Relaxed surfaces of Pt4Cu3Au12 (R3)

Miller indices refer to the conventional cell with roughly a = 12.3 Å, c = 6.9 Å. A slab's termination, or an adsorbate's site, needn't be the most stable one. Unless it was free, the lattice is the bulk crystal's, which may come from another functional.

A (5-2-31) slab (48 Au, 12 Cu and 16 Pt atoms), relaxed in RPBE with the first 38 atoms held:
76
Lattice="7.6424 0 0 1.6336 17.9593 0 0 0 21.4405" pbc="T T F"
Au 2.174 1.858 5.814
Au 3.326 9.467 5.806
Au 2.651 12.248 5.826
Au 4.929 14.165 5.84
Au 4.863 0.779 5.892
Au 4.337 3.797 5.877
Au 1.625 4.848 5.884
Au 6.483 5.758 5.882
Au 1.086 7.714 5.851
Au 2.094 15.092 5.87
Au 7.113 2.905 5.962
Pt 6.033 8.6 5.964
Cu 8.097 10.478 5.993
Pt 5.49 11.385 5.974
Pt 7.556 13.209 6.036
Pt 4.273 16.925 6.005
Au 9.269 17.925 5.951
Cu 3.834 6.638 6.07
Cu 7.069 15.993 6.088
Au 4.372 8.132 8.218
Au 6.564 10.082 8.238
Au 3.192 0.58 8.276
Pt 0.514 1.574 8.349
Au 5.489 2.48 8.331
Au 2.668 3.466 8.307
Pt 4.884 5.276 8.267
Au 2.209 6.291 8.337
Au 7.099 7.15 8.319
Au 3.87 11.128 8.302
Au 8.69 11.997 8.307
Cu 6.062 12.916 8.263
Au 3.27 13.969 8.336
Pt 8.163 14.84 8.25
Au 5.481 15.773 8.26
Cu 2.672 16.734 8.27
Pt 7.697 17.63 8.298
Cu 7.64 4.393 8.364
Au 1.685 9.216 8.361
Cu 6.636 1.266 10.615
Pt 1.074 3.193 10.589
Au 6.037 4.108 10.635
Cu 3.249 5.084 10.611
Au 5.396 6.858 10.649
Au 4.892 9.743 10.634
Pt 7.091 11.572 10.644
Au 4.4 12.586 10.621
Au 6.576 14.446 10.594
Au 8.765 16.372 10.584
Au 1.635 0.375 10.658
Au 3.832 2.311 10.714
Pt 0.598 5.986 10.662
Pt 2.735 7.857 10.677
Au 7.677 8.804 10.693
Cu 2.165 10.71 10.68
Au 1.629 13.468 10.686
Au 3.856 15.515 10.665
Au 6.092 17.423 10.676
Cu 1.175 7.618 12.84
Au 1.723 4.719 12.943
Pt 3.236 9.524 12.873
Cu 5.385 11.37 12.873
Pt 2.792 12.239 12.935
Pt 4.902 14.131 12.946
Cu 4.344 16.958 12.908
Pt 1.638 17.882 12.901
Au 7.158 2.747 12.984
Au 4.97 0.906 13.112
Au 2.226 1.773 13.135
Au 6.65 5.785 13.076
Au 3.8 6.69 13.105
Au 5.979 8.621 13.132
Au 8.233 10.398 13.082
Au 7.568 13.16 13.091
Au 2.244 15.1 13.127
Au 7.046 16.024 13.127
Au 4.436 3.836 13.153

A (5-2-31) slab (48 Au, 12 Cu and 16 Pt atoms), relaxed in RPBE with the first 38 atoms held:
76
Lattice="7.6424 0 0 1.6336 17.9593 0 0 0 21.4405" pbc="T T F"
Au 4.943 0.902 5.836
Au 2.203 1.774 5.82
Au 4.414 3.834 5.806
Au 3.784 6.686 5.836
Au 5.962 8.617 5.806
Au 2.223 15.098 5.799
Au 7.026 16.024 5.819
Au 6.628 5.785 5.883
Au 8.206 10.397 5.866
Au 7.555 13.162 5.859
Pt 4.89 14.136 5.948
Au 7.13 2.746 5.96
Au 1.698 4.721 5.98
Pt 3.217 9.52 6.019
Cu 5.377 11.365 6.025
Pt 2.765 12.24 5.969
Cu 4.328 16.97 5.996
Pt 9.257 17.881 6.021
Cu 1.145 7.612 6.077
Au 3.819 2.311 8.246
Pt 2.696 7.875 8.233
Cu 2.179 10.694 8.218
Au 4.391 12.592 8.245
Au 3.867 15.517 8.221
Au 1.596 0.339 8.275
Cu 6.61 1.258 8.319
Pt 1.069 3.182 8.332
Au 6.03 4.114 8.322
Cu 3.221 5.075 8.312
Pt 0.603 5.972 8.284
Au 5.374 6.881 8.306
Au 7.671 8.781 8.251
Au 4.85 9.767 8.275
Pt 7.066 11.577 8.315
Au 1.638 13.451 8.263
Au 8.746 16.383 8.344
Au 6.052 17.429 8.28
Au 6.554 14.433 8.364
Au 3.175 0.599 10.642
Pt 0.485 1.586 10.588
Au 5.462 2.466 10.614
Cu 7.607 4.373 10.581
Au 2.183 6.288 10.605
Au 7.106 7.133 10.646
Au 1.669 9.192 10.619
Au 6.55 10.113 10.625
Au 3.835 11.134 10.64
Au 8.719 11.989 10.618
Au 3.278 13.979 10.631
Pt 7.67 17.629 10.645
Au 2.626 3.469 10.651
Pt 4.882 5.272 10.653
Au 4.352 8.157 10.667
Cu 6.02 12.919 10.655
Pt 8.189 14.835 10.665
Au 5.468 15.746 10.66
Cu 2.646 16.725 10.67
Cu 3.833 6.653 12.833
Cu 7.06 15.983 12.826
Pt 6.027 8.611 12.92
Cu 8.078 10.478 12.911
Pt 5.487 11.382 12.938
Pt 7.545 13.206 12.87
Pt 4.26 16.923 12.906
Au 4.841 0.774 13.045
Au 7.095 2.904 12.986
Au 9.255 17.928 12.982
Au 2.157 1.854 13.126
Au 4.319 3.802 13.054
Au 1.609 4.853 13.07
Au 6.463 5.755 13.066
Au 1.076 7.71 13.113
Au 3.325 9.462 13.127
Au 2.641 12.248 13.123
Au 4.924 14.165 13.11
Au 2.078 15.092 13.077

A (5-2-31) slab with H added as an adsorbate (48 Au, 12 Cu, 1 H and 16 Pt atoms), relaxed in RPBE with the first 38 atoms held:
77
Lattice="7.6424 0 0 1.6336 17.9593 0 0 0 21.4405" pbc="T T F"
Au 2.174 1.858 5.814
Au 3.326 9.467 5.806
Au 2.651 12.248 5.826
Au 4.929 14.165 5.84
Au 4.863 0.779 5.892
Au 4.337 3.797 5.877
Au 1.625 4.848 5.884
Au 6.483 5.758 5.882
Au 1.086 7.714 5.851
Au 2.094 15.092 5.87
Au 7.113 2.905 5.962
Pt 6.033 8.6 5.964
Cu 8.097 10.478 5.993
Pt 5.49 11.385 5.974
Pt 7.556 13.209 6.036
Pt 4.273 16.925 6.005
Au 9.269 17.925 5.951
Cu 3.834 6.638 6.07
Cu 7.069 15.993 6.088
Au 4.372 8.132 8.218
Au 6.564 10.082 8.238
Au 3.192 0.58 8.276
Pt 0.514 1.574 8.349
Au 5.489 2.48 8.331
Au 2.668 3.466 8.307
Pt 4.884 5.276 8.267
Au 2.209 6.291 8.337
Au 7.099 7.15 8.319
Au 3.87 11.128 8.302
Au 8.69 11.997 8.307
Cu 6.062 12.916 8.263
Au 3.27 13.969 8.336
Pt 8.163 14.84 8.25
Au 5.481 15.773 8.26
Cu 2.672 16.734 8.27
Pt 7.697 17.63 8.298
Cu 7.64 4.393 8.364
Au 1.685 9.216 8.361
Cu 6.637 1.274 10.614
Pt 1.074 3.195 10.588
Au 6.034 4.108 10.631
Cu 3.251 5.08 10.608
Au 5.405 6.861 10.645
Au 4.883 9.746 10.639
Pt 7.088 11.581 10.637
Au 4.397 12.595 10.625
Au 6.58 14.455 10.589
Au 8.766 16.381 10.579
Au 1.638 0.382 10.657
Au 3.833 2.314 10.712
Pt 0.601 5.987 10.662
Pt 2.745 7.842 10.678
Au 7.692 8.812 10.687
Cu 2.18 10.715 10.693
Au 1.635 13.464 10.698
Au 3.854 15.526 10.65
Au 6.095 17.431 10.677
Cu 1.168 7.598 12.831
Cu 5.427 11.387 12.85
Au 1.719 4.717 12.943
Pt 3.213 9.489 12.903
Pt 4.904 14.19 12.932
Cu 4.34 16.973 12.902
Pt 1.635 17.898 12.894
Au 7.155 2.758 12.984
Pt 2.8 12.279 12.997
Au 4.967 0.921 13.117
Au 2.223 1.779 13.135
Au 6.643 5.763 13.076
Au 3.803 6.676 13.096
Au 5.995 8.594 13.103
Au 8.204 10.418 13.06
Au 7.555 13.194 13.085
Au 2.232 15.114 13.103
Au 7.046 16.053 13.135
Au 4.429 3.83 13.162
H 3.313 10.897 13.955

A (5-2-31) slab with H added as an adsorbate (48 Au, 12 Cu, 1 H and 16 Pt atoms), relaxed in RPBE with the first 38 atoms held:
77
Lattice="7.6424 0 0 1.6336 17.9593 0 0 0 21.4405" pbc="T T F"
Au 4.943 0.902 5.836
Au 2.203 1.774 5.82
Au 4.414 3.834 5.806
Au 3.784 6.686 5.836
Au 5.962 8.617 5.806
Au 2.223 15.098 5.799
Au 7.026 16.024 5.819
Au 6.628 5.785 5.883
Au 8.206 10.397 5.866
Au 7.555 13.162 5.859
Pt 4.89 14.136 5.948
Au 7.13 2.746 5.96
Au 1.698 4.721 5.98
Pt 3.217 9.52 6.019
Cu 5.377 11.365 6.025
Pt 2.765 12.24 5.969
Cu 4.328 16.97 5.996
Pt 9.257 17.881 6.021
Cu 1.145 7.612 6.077
Au 3.819 2.311 8.246
Pt 2.696 7.875 8.233
Cu 2.179 10.694 8.218
Au 4.391 12.592 8.245
Au 3.867 15.517 8.221
Au 1.596 0.339 8.275
Cu 6.61 1.258 8.319
Pt 1.069 3.182 8.332
Au 6.03 4.114 8.322
Cu 3.221 5.075 8.312
Pt 0.603 5.972 8.284
Au 5.374 6.881 8.306
Au 7.671 8.781 8.251
Au 4.85 9.767 8.275
Pt 7.066 11.577 8.315
Au 1.638 13.451 8.263
Au 8.746 16.383 8.344
Au 6.052 17.429 8.28
Au 6.554 14.433 8.364
Au 3.177 0.595 10.641
Pt 0.487 1.581 10.583
Au 5.465 2.463 10.609
Cu 7.608 4.365 10.581
Pt 4.875 5.268 10.649
Au 2.179 6.279 10.603
Au 7.101 7.122 10.642
Au 1.648 9.189 10.619
Au 6.533 10.117 10.634
Au 3.827 11.129 10.644
Au 8.703 11.993 10.62
Au 3.279 13.969 10.625
Pt 7.674 17.624 10.644
Au 2.627 3.462 10.65
Au 4.338 8.154 10.656
Cu 6.02 12.914 10.668
Pt 8.196 14.837 10.663
Au 5.475 15.737 10.658
Cu 2.653 16.721 10.666
Cu 3.837 6.639 12.826
Cu 7.071 15.997 12.818
Pt 6.003 8.558 12.908
Cu 8.092 10.433 12.893
Pt 7.554 13.235 12.898
Pt 4.275 16.92 12.904
Au 4.852 0.774 13.044
Au 7.103 2.884 12.985
Pt 5.444 11.327 13.008
Au 9.269 17.923 12.976
Au 2.17 1.843 13.134
Au 4.322 3.79 13.05
Au 1.614 4.837 13.071
Au 6.471 5.72 13.056
Au 1.064 7.687 13.113
Au 3.299 9.438 13.112
Au 2.635 12.229 13.117
Au 4.913 14.164 13.096
Au 2.09 15.093 13.062
H 6.713 12.094 13.932

A (5-2-31) slab with H added as an adsorbate (48 Au, 12 Cu, 1 H and 16 Pt atoms), relaxed in RPBE with the first 38 atoms held:
77
Lattice="7.6424 0 0 1.6336 17.9593 0 0 0 21.4405" pbc="T T F"
Au 2.174 1.858 5.814
Au 3.326 9.467 5.806
Au 2.651 12.248 5.826
Au 4.929 14.165 5.84
Au 4.863 0.779 5.892
Au 4.337 3.797 5.877
Au 1.625 4.848 5.884
Au 6.483 5.758 5.882
Au 1.086 7.714 5.851
Au 2.094 15.092 5.87
Au 7.113 2.905 5.962
Pt 6.033 8.6 5.964
Cu 8.097 10.478 5.993
Pt 5.49 11.385 5.974
Pt 7.556 13.209 6.036
Pt 4.273 16.925 6.005
Au 9.269 17.925 5.951
Cu 3.834 6.638 6.07
Cu 7.069 15.993 6.088
Au 4.372 8.132 8.218
Au 6.564 10.082 8.238
Au 3.192 0.58 8.276
Pt 0.514 1.574 8.349
Au 5.489 2.48 8.331
Au 2.668 3.466 8.307
Pt 4.884 5.276 8.267
Au 2.209 6.291 8.337
Au 7.099 7.15 8.319
Au 3.87 11.128 8.302
Au 8.69 11.997 8.307
Cu 6.062 12.916 8.263
Au 3.27 13.969 8.336
Pt 8.163 14.84 8.25
Au 5.481 15.773 8.26
Cu 2.672 16.734 8.27
Pt 7.697 17.63 8.298
Cu 7.64 4.393 8.364
Au 1.685 9.216 8.361
Cu 6.636 1.271 10.612
Pt 1.073 3.194 10.589
Au 6.033 4.109 10.634
Cu 3.248 5.083 10.609
Au 5.403 6.86 10.646
Au 4.898 9.75 10.632
Pt 7.097 11.584 10.644
Au 4.4 12.586 10.626
Au 6.591 14.449 10.592
Au 8.771 16.368 10.579
Au 1.637 0.378 10.655
Au 3.832 2.312 10.711
Pt 0.594 5.988 10.659
Pt 2.743 7.849 10.674
Au 7.685 8.811 10.688
Cu 2.171 10.709 10.664
Au 1.652 13.441 10.706
Au 3.857 15.515 10.653
Au 6.097 17.425 10.672
Cu 1.169 7.607 12.831
Au 1.717 4.722 12.942
Pt 3.213 9.502 12.853
Cu 5.407 11.368 12.866
Pt 4.912 14.162 12.93
Cu 4.349 16.971 12.893
Pt 1.632 17.896 12.89
Au 7.155 2.756 12.984
Pt 2.833 12.237 13.031
Au 4.967 0.915 13.114
Au 2.224 1.782 13.128
Au 6.642 5.774 13.077
Au 3.804 6.68 13.103
Au 5.981 8.609 13.11
Au 8.223 10.408 13.078
Au 7.562 13.175 13.094
Au 2.247 15.12 13.119
Au 7.052 16.039 13.126
Au 4.428 3.833 13.16
H 2.986 11.988 14.565

A (5-2-31) slab with S added as an adsorbate (48 Au, 12 Cu, 16 Pt and 1 S atoms), relaxed in RPBE with the first 38 atoms held:
77
Lattice="7.6424 0 0 1.6336 17.9593 0 0 0 21.4405" pbc="T T F"
Au 2.174 1.858 5.814
Au 3.326 9.467 5.806
Au 2.651 12.248 5.826
Au 4.929 14.165 5.84
Au 4.863 0.779 5.892
Au 4.337 3.797 5.877
Au 1.625 4.848 5.884
Au 6.483 5.758 5.882
Au 1.086 7.714 5.851
Au 2.094 15.092 5.87
Au 7.113 2.905 5.962
Pt 6.033 8.6 5.964
Cu 8.097 10.478 5.993
Pt 5.49 11.385 5.974
Pt 7.556 13.209 6.036
Pt 4.273 16.925 6.005
Au 9.269 17.925 5.951
Cu 3.834 6.638 6.07
Cu 7.069 15.993 6.088
Au 4.372 8.132 8.218
Au 6.564 10.082 8.238
Au 3.192 0.58 8.276
Pt 0.514 1.574 8.349
Au 5.489 2.48 8.331
Au 2.668 3.466 8.307
Pt 4.884 5.276 8.267
Au 2.209 6.291 8.337
Au 7.099 7.15 8.319
Au 3.87 11.128 8.302
Au 8.69 11.997 8.307
Cu 6.062 12.916 8.263
Au 3.27 13.969 8.336
Pt 8.163 14.84 8.25
Au 5.481 15.773 8.26
Cu 2.672 16.734 8.27
Pt 7.697 17.63 8.298
Cu 7.64 4.393 8.364
Au 1.685 9.216 8.361
Cu 6.636 1.282 10.613
Pt 1.072 3.196 10.588
Au 6.032 4.111 10.624
Cu 3.251 5.078 10.604
Au 5.395 6.868 10.643
Pt 7.083 11.599 10.643
Au 6.569 14.462 10.579
Au 3.842 15.535 10.637
Au 8.762 16.387 10.578
Au 1.64 0.39 10.656
Au 3.831 2.32 10.712
Pt 0.606 5.984 10.658
Pt 2.733 7.843 10.683
Au 7.694 8.817 10.677
Au 4.874 9.757 10.668
Cu 2.186 10.71 10.698
Au 4.387 12.58 10.67
Au 1.635 13.47 10.693
Au 6.095 17.441 10.676
Cu 1.155 7.549 12.829
Au 1.723 4.705 12.946
Pt 3.205 9.369 12.933
Cu 5.583 11.392 12.908
Pt 4.915 14.278 12.924
Cu 4.348 17.005 12.898
Pt 1.633 17.934 12.892
Au 7.159 2.771 12.992
Au 8.228 10.441 13.021
Pt 2.751 12.387 13.036
Au 4.966 0.945 13.125
Au 2.226 1.786 13.145
Au 6.646 5.714 13.077
Au 3.825 6.617 13.103
Au 6.076 8.52 13.078
Au 7.584 13.272 13.075
Au 2.231 15.191 13.121
Au 7.056 16.102 13.136
Au 4.43 3.811 13.183
S 3.916 10.983 14.394

A (5-2-31) slab with S added as an adsorbate (48 Au, 12 Cu, 16 Pt and 1 S atoms), relaxed in RPBE with the first 38 atoms held:
77
Lattice="7.6424 0 0 1.6336 17.9593 0 0 0 21.4405" pbc="T T F"
Au 4.943 0.902 5.836
Au 2.203 1.774 5.82
Au 4.414 3.834 5.806
Au 3.784 6.686 5.836
Au 5.962 8.617 5.806
Au 2.223 15.098 5.799
Au 7.026 16.024 5.819
Au 6.628 5.785 5.883
Au 8.206 10.397 5.866
Au 7.555 13.162 5.859
Pt 4.89 14.136 5.948
Au 7.13 2.746 5.96
Au 1.698 4.721 5.98
Pt 3.217 9.52 6.019
Cu 5.377 11.365 6.025
Pt 2.765 12.24 5.969
Cu 4.328 16.97 5.996
Pt 9.257 17.881 6.021
Cu 1.145 7.612 6.077
Au 3.819 2.311 8.246
Pt 2.696 7.875 8.233
Cu 2.179 10.694 8.218
Au 4.391 12.592 8.245
Au 3.867 15.517 8.221
Au 1.596 0.339 8.275
Cu 6.61 1.258 8.319
Pt 1.069 3.182 8.332
Au 6.03 4.114 8.322
Cu 3.221 5.075 8.312
Pt 0.603 5.972 8.284
Au 5.374 6.881 8.306
Au 7.671 8.781 8.251
Au 4.85 9.767 8.275
Pt 7.066 11.577 8.315
Au 1.638 13.451 8.263
Au 8.746 16.383 8.344
Au 6.052 17.429 8.28
Au 6.554 14.433 8.364
Au 3.18 0.6 10.639
Pt 0.49 1.576 10.583
Au 5.472 2.46 10.606
Au 2.633 3.453 10.648
Cu 7.612 4.351 10.579
Pt 4.876 5.261 10.646
Au 2.182 6.264 10.601
Au 7.104 7.108 10.634
Au 4.333 8.152 10.644
Au 1.631 9.179 10.63
Au 3.819 11.119 10.64
Au 8.67 11.99 10.646
Au 3.254 13.958 10.618
Pt 7.68 17.621 10.645
Au 6.53 10.126 10.676
Cu 6.014 12.927 10.672
Pt 8.174 14.848 10.671
Au 5.461 15.744 10.651
Cu 2.655 16.717 10.667
Cu 3.849 6.599 12.819
Cu 7.062 16.046 12.82
Pt 5.99 8.47 12.893
Pt 7.578 13.349 12.925
Pt 4.284 16.942 12.912
Au 7.103 2.858 13
Au 6.491 5.669 13.046
Cu 8.215 10.281 12.969
Pt 5.339 11.285 13.044
Au 9.267 17.938 12.986
Au 4.855 0.786 13.051
Au 4.332 3.769 13.054
Au 1.629 4.771 13.085
Au 1.082 7.575 13.114
Au 3.272 9.363 13.119
Au 2.65 12.236 13.073
Au 4.887 14.191 13.06
Au 2.109 15.139 13.061
Au 2.177 1.835 13.151
S 7.118 11.661 14.396

A (5-2-31) slab with S added as an adsorbate (48 Au, 12 Cu, 16 Pt and 1 S atoms), relaxed in RPBE with the first 38 atoms held:
77
Lattice="7.6424 0 0 1.6336 17.9593 0 0 0 21.4405" pbc="T T F"
Au 2.174 1.858 5.814
Au 3.326 9.467 5.806
Au 2.651 12.248 5.826
Au 4.929 14.165 5.84
Au 4.863 0.779 5.892
Au 4.337 3.797 5.877
Au 1.625 4.848 5.884
Au 6.483 5.758 5.882
Au 1.086 7.714 5.851
Au 2.094 15.092 5.87
Au 7.113 2.905 5.962
Pt 6.033 8.6 5.964
Cu 8.097 10.478 5.993
Pt 5.49 11.385 5.974
Pt 7.556 13.209 6.036
Pt 4.273 16.925 6.005
Au 9.269 17.925 5.951
Cu 3.834 6.638 6.07
Cu 7.069 15.993 6.088
Au 4.372 8.132 8.218
Au 6.564 10.082 8.238
Au 3.192 0.58 8.276
Pt 0.514 1.574 8.349
Au 5.489 2.48 8.331
Au 2.668 3.466 8.307
Pt 4.884 5.276 8.267
Au 2.209 6.291 8.337
Au 7.099 7.15 8.319
Au 3.87 11.128 8.302
Au 8.69 11.997 8.307
Cu 6.062 12.916 8.263
Au 3.27 13.969 8.336
Pt 8.163 14.84 8.25
Au 5.481 15.773 8.26
Cu 2.672 16.734 8.27
Pt 7.697 17.63 8.298
Cu 7.64 4.393 8.364
Au 1.685 9.216 8.361
Au 1.626 0.357 10.643
Cu 6.61 1.293 10.585
Pt 1.045 3.184 10.589
Au 6.002 4.104 10.631
Cu 3.226 5.067 10.607
Pt 0.565 5.967 10.65
Au 5.384 6.85 10.646
Au 4.875 9.735 10.628
Pt 7.11 11.568 10.632
Au 6.611 14.434 10.6
Au 8.785 16.352 10.585
Au 3.807 2.306 10.704
Pt 2.717 7.819 10.664
Au 7.661 8.79 10.677
Cu 2.153 10.674 10.681
Au 4.413 12.575 10.664
Au 1.691 13.44 10.73
Au 3.877 15.48 10.72
Au 6.103 17.423 10.66
Pt 7.536 0.073 12.836
Cu 1.129 7.559 12.832
Pt 3.185 9.397 12.846
Cu 5.457 11.275 12.83
Cu 4.373 17.098 12.848
Au 1.666 4.74 12.95
Au 7.086 2.832 13.01
Pt 2.778 12.036 13.05
Au 7.642 13.1 13.049
Pt 5.069 14.136 13.013
Au 4.887 0.972 13.125
Au 2.146 1.842 13.115
Au 6.597 5.764 13.097
Au 3.778 6.634 13.106
Au 5.946 8.562 13.131
Au 8.183 10.299 13.095
Au 7.037 16.102 13.117
Au 4.368 3.832 13.179
Au 2.184 15.393 13.23
S 3.386 13.703 14.458

A (0001) slab (48 Au, 12 Cu and 16 Pt atoms), relaxed in RPBE with the first 38 atoms held:
76
Lattice="12.5914 0 0 6.2957 10.9045 0 0 0 21.4892" pbc="T T F"
Au 13.249 5.724 5.788
Au 10.924 7.473 5.788
Au 13.601 8.612 5.788
Pt 0 0 5.934
Au 7.634 0.557 5.949
Au 5.278 2.243 5.903
Au 12.86 2.825 5.874
Au 8.009 3.449 5.903
Au 2.961 4.015 5.949
Au 5.599 5.212 5.903
Au 8.292 6.333 5.949
Au 8.608 9.259 5.874
Au 16.306 9.725 5.874
Pt 10.578 4.567 6.041
Pt 15.939 6.878 6.041
Pt 11.257 10.364 6.041
Cu 2.689 1.082 6.065
Cu 10.31 1.788 6.065
Cu 5.888 8.035 6.065
Au 10.936 0.253 8.23
Au 1.047 1.307 8.23
Pt 6.296 3.635 8.218
Au 6.904 9.345 8.23
Cu 5.896 0.769 8.313
Au 8.614 1.961 8.32
Au 3.686 2.464 8.32
Pt 11.217 3.096 8.313
Cu 8.978 4.721 8.313
Cu 4.014 5.414 8.313
Au 11.551 5.893 8.292
Au 6.586 6.48 8.32
Au 14.304 7.057 8.292
Pt 16.893 8.166 8.313
Au 11.919 8.859 8.292
Pt 9.664 10.547 8.313
Au 13.885 4.191 8.414
Au 9.279 7.689 8.414
Au 14.611 9.929 8.414
Pt 4.313 0.909 10.635
Au 11.931 1.624 10.639
Au 6.911 2.087 10.602
Pt 9.648 3.281 10.635
Au 4.647 3.876 10.602
Au 7.329 4.942 10.602
Pt 4.926 6.715 10.635
Pt 12.591 7.27 10.585
Au 17.81 9.521 10.639
Au 8.032 10.664 10.639
Cu 12.213 4.422 10.659
Au 14.887 5.575 10.666
Au 9.976 6.129 10.666
Cu 15.247 8.366 10.659
Cu 10.314 9.021 10.659
Au 12.911 10.104 10.666
Au 9.277 0.405 10.755
Au 2.008 2.668 10.755
Au 7.602 7.832 10.755
Pt 0 0 12.872
Cu 2.656 1.063 12.893
Cu 10.343 1.768 12.893
Pt 10.655 4.504 12.894
Pt 15.954 6.975 12.894
Cu 5.888 8.073 12.893
Pt 11.165 10.329 12.894
Au 13.207 5.707 13.024
Au 10.93 7.517 13.024
Au 13.636 8.584 13.024
Au 5.223 2.252 13.078
Au 8.029 3.397 13.078
Au 5.635 5.255 13.078
Au 7.593 0.561 13.151
Au 12.932 2.802 13.152
Au 2.986 4.048 13.151
Au 8.309 6.295 13.151
Au 8.552 9.208 13.152
Au 16.29 9.799 13.152

A (0001) slab (48 Au, 12 Cu and 16 Pt atoms), relaxed in RPBE with the first 38 atoms held:
76
Lattice="12.5914 0 0 6.2957 10.9045 0 0 0 21.4892" pbc="T T F"
Au 7.591 0.561 5.831
Au 12.93 2.802 5.833
Au 2.986 4.05 5.831
Au 8.31 6.294 5.831
Au 8.553 9.211 5.833
Au 16.291 9.796 5.833
Au 5.226 2.259 5.909
Au 8.022 3.397 5.909
Au 5.639 5.249 5.909
Au 13.205 5.706 5.971
Au 10.93 7.52 5.971
Au 13.639 8.583 5.971
Pt 0 0 6.085
Cu 2.654 1.064 6.068
Cu 10.343 1.766 6.068
Pt 10.653 4.505 6.062
Pt 15.955 6.974 6.062
Cu 5.89 8.075 6.068
Pt 11.166 10.331 6.062
Au 9.279 0.419 8.218
Au 2.019 2.659 8.218
Au 7.589 7.826 8.218
Pt 4.302 0.897 8.318
Au 11.919 1.589 8.34
Pt 9.664 3.277 8.318
Cu 12.191 4.403 8.319
Au 14.91 5.596 8.312
Au 9.982 6.099 8.312
Pt 4.921 6.731 8.318
Cu 15.274 8.356 8.319
Cu 10.309 9.049 8.319
Au 17.847 9.528 8.34
Au 12.882 10.115 8.312
Au 8.008 10.692 8.34
Au 6.904 2.075 8.402
Au 4.641 3.888 8.402
Au 7.342 4.941 8.402
Pt 12.591 7.27 8.414
Pt 11.223 3.093 10.641
Au 13.91 4.207 10.585
Au 9.279 7.659 10.585
Pt 16.893 8.173 10.641
Au 14.585 9.943 10.585
Pt 9.658 10.543 10.641
Au 10.906 0.216 10.722
Cu 5.908 0.77 10.687
Au 1.03 1.351 10.722
Au 8.603 1.963 10.684
Au 3.694 2.473 10.684
Cu 8.971 4.732 10.687
Cu 4.008 5.403 10.687
Au 11.585 5.908 10.677
Au 6.59 6.469 10.684
Au 14.274 7.079 10.677
Au 11.915 8.822 10.677
Au 6.951 9.337 10.722
Pt 6.296 3.635 10.768
Cu 2.677 1.075 12.893
Cu 10.322 1.78 12.893
Pt 10.583 4.567 12.919
Pt 15.936 6.882 12.919
Cu 5.889 8.049 12.893
Pt 11.255 10.36 12.919
Pt 0 0 13.001
Au 7.633 0.558 13.057
Au 5.28 2.242 13.093
Au 12.86 2.827 13.099
Au 8.01 3.451 13.093
Au 2.962 4.016 13.057
Au 5.598 5.211 13.093
Au 8.292 6.331 13.057
Au 8.61 9.258 13.099
Au 16.304 9.724 13.099
Au 13.252 5.725 13.199
Au 10.924 7.47 13.199
Au 13.598 8.614 13.199

A (0001) slab with H added as an adsorbate (48 Au, 12 Cu, 1 H and 16 Pt atoms), relaxed in RPBE with the first 38 atoms held:
77
Lattice="12.5914 0 0 6.2957 10.9045 0 0 0 21.4892" pbc="T T F"
Au 7.591 0.561 5.831
Au 12.93 2.802 5.833
Au 2.986 4.05 5.831
Au 8.31 6.294 5.831
Au 8.553 9.211 5.833
Au 16.291 9.796 5.833
Au 5.226 2.259 5.909
Au 8.022 3.397 5.909
Au 5.639 5.249 5.909
Au 13.205 5.706 5.971
Au 10.93 7.52 5.971
Au 13.639 8.583 5.971
Pt 0 0 6.085
Cu 2.654 1.064 6.068
Cu 10.343 1.766 6.068
Pt 10.653 4.505 6.062
Pt 15.955 6.974 6.062
Cu 5.89 8.075 6.068
Pt 11.166 10.331 6.062
Au 9.279 0.419 8.218
Au 2.019 2.659 8.218
Au 7.589 7.826 8.218
Pt 4.302 0.897 8.318
Au 11.919 1.589 8.34
Pt 9.664 3.277 8.318
Cu 12.191 4.403 8.319
Au 14.91 5.596 8.312
Au 9.982 6.099 8.312
Pt 4.921 6.731 8.318
Cu 15.274 8.356 8.319
Cu 10.309 9.049 8.319
Au 17.847 9.528 8.34
Au 12.882 10.115 8.312
Au 8.008 10.692 8.34
Au 6.904 2.075 8.402
Au 4.641 3.888 8.402
Au 7.342 4.941 8.402
Pt 12.591 7.27 8.414
Pt 11.23 3.081 10.649
Au 13.91 4.201 10.586
Au 9.275 7.662 10.586
Pt 16.901 8.185 10.649
Au 14.59 9.946 10.586
Pt 9.645 10.543 10.649
Au 10.925 0.214 10.73
Cu 5.904 0.767 10.676
Au 1.019 1.337 10.729
Au 8.608 1.959 10.68
Au 3.689 2.47 10.68
Cu 8.976 4.73 10.677
Cu 4.008 5.408 10.677
Au 11.588 5.901 10.668
Au 6.592 6.475 10.68
Au 14.279 7.085 10.668
Au 11.908 8.823 10.668
Au 6.945 9.354 10.73
Pt 6.296 3.635 10.766
Cu 2.667 1.076 12.897
Cu 10.325 1.774 12.897
Pt 10.583 4.571 12.912
Pt 15.934 6.879 12.912
Cu 5.895 8.057 12.896
Pt 11.259 10.359 12.912
Au 2.97 4.018 13.05
Au 8.292 6.323 13.05
Pt 12.591 0.002 13.113
Au 7.627 0.562 13.05
Au 5.276 2.236 13.082
Au 12.864 2.835 13.107
Au 8.017 3.45 13.082
Au 5.596 5.218 13.082
Au 8.614 9.252 13.108
Au 16.297 9.723 13.106
Au 13.252 5.726 13.187
Au 10.925 7.47 13.187
Au 13.599 8.613 13.187
H 12.59 0.002 14.672
